Relaxed structures: LaSnSbO6

In LaSnSbO6, every Sn atom was replaced by Zr, Hf or Pb. Each began in the structure of LaSnSbO6, and the atoms and the lattice relaxed within its symmetry.

LaSnSbO6 (P312), relaxed in vdW-DF-cx (SIESTA):
{"group": "P312", "cell": {"a": 5.43, "c": 5.184}, "sites": [["La", "1a", 0, 0, 0], ["O", "6l", 0.3723, 0.0089, 0.2777], ["Sb", "1f", "2/3", "1/3", 0.5], ["Sn", "1d", "1/3", "2/3", 0.5]]}

LaZrSbO6 (P312), relaxed in r2SCAN (our DFT code):
{"group": "P312", "cell": {"a": 5.419, "c": 5.141}, "sites": [["La", "1a", 0, 0, 0], ["O", "6l", 0.3749, 0.0154, 0.2846], ["Sb", "1f", "2/3", "1/3", 0.5], ["Zr", "1d", "1/3", "2/3", 0.5]]}

LaZrSbO6 (P312), relaxed in vdW-DF-cx (SIESTA):
{"group": "P312", "cell": {"a": 5.465, "c": 5.127}, "sites": [["La", "1a", 0, 0, 0], ["O", "6l", 0.3721, 0.0091, 0.2785], ["Sb", "1f", "2/3", "1/3", 0.5], ["Zr", "1d", "1/3", "2/3", 0.5]]}

LaHfSbO6 (P312), relaxed in vdW-DF-cx (SIESTA):
{"group": "P312", "cell": {"a": 5.438, "c": 5.139}, "sites": [["Hf", "1d", "1/3", "2/3", 0.5], ["La", "1a", 0, 0, 0], ["O", "6l", 0.3721, 0.0066, 0.2791], ["Sb", "1f", "2/3", "1/3", 0.5]]}

LaPbSbO6 (P312), relaxed in PBEsol (our DFT code):
{"group": "P312", "cell": {"a": 5.468, "c": 5.15}, "sites": [["La", "1a", 0, 0, 0], ["O", "6l", 0.3726, 0.0237, 0.2786], ["Pb", "1d", "1/3", "2/3", 0.5], ["Sb", "1f", "2/3", "1/3", 0.5]]}

LaPbSbO6 (P312), relaxed in vdW-DF-cx (SIESTA):
{"group": "P312", "cell": {"a": 5.561, "c": 5.151}, "sites": [["La", "1a", 0, 0, 0], ["O", "6l", 0.374, 0.0231, 0.2727], ["Pb", "1d", "1/3", "2/3", 0.5], ["Sb", "1f", "2/3", "1/3", 0.5]]}

LaPbSbO6 (P312), held on the lattice of LaSnSbO6, relaxed in r2SCAN (our DFT code):
{"group": "P312", "cell": {"a": 5.343, "c": 5.207}, "sites": [["La", "1a", 0, 0, 0], ["O", "6l", 0.3736, 0.0235, 0.2797], ["Pb", "1d", "1/3", "2/3", 0.5], ["Sb", "1f", "2/3", "1/3", 0.5]]}

LaPbSbO6 (P312), held on the lattice of LaSnSbO6, relaxed in PBEsol (our DFT code):
{"group": "P312", "cell": {"a": 5.345, "c": 5.175}, "sites": [["La", "1a", 0, 0, 0], ["O", "6l", 0.3719, 0.0231, 0.2767], ["Pb", "1d", "1/3", "2/3", 0.5], ["Sb", "1f", "2/3", "1/3", 0.5]]}

LaPbSbO6 (P312), held on the lattice of LaSnSbO6, relaxed in vdW-DF-cx (SIESTA):
{"group": "P312", "cell": {"a": 5.43, "c": 5.184}, "sites": [["La", "1a", 0, 0, 0], ["O", "6l", 0.374, 0.0225, 0.2708], ["Pb", "1d", "1/3", "2/3", 0.5], ["Sb", "1f", "2/3", "1/3", 0.5]]}
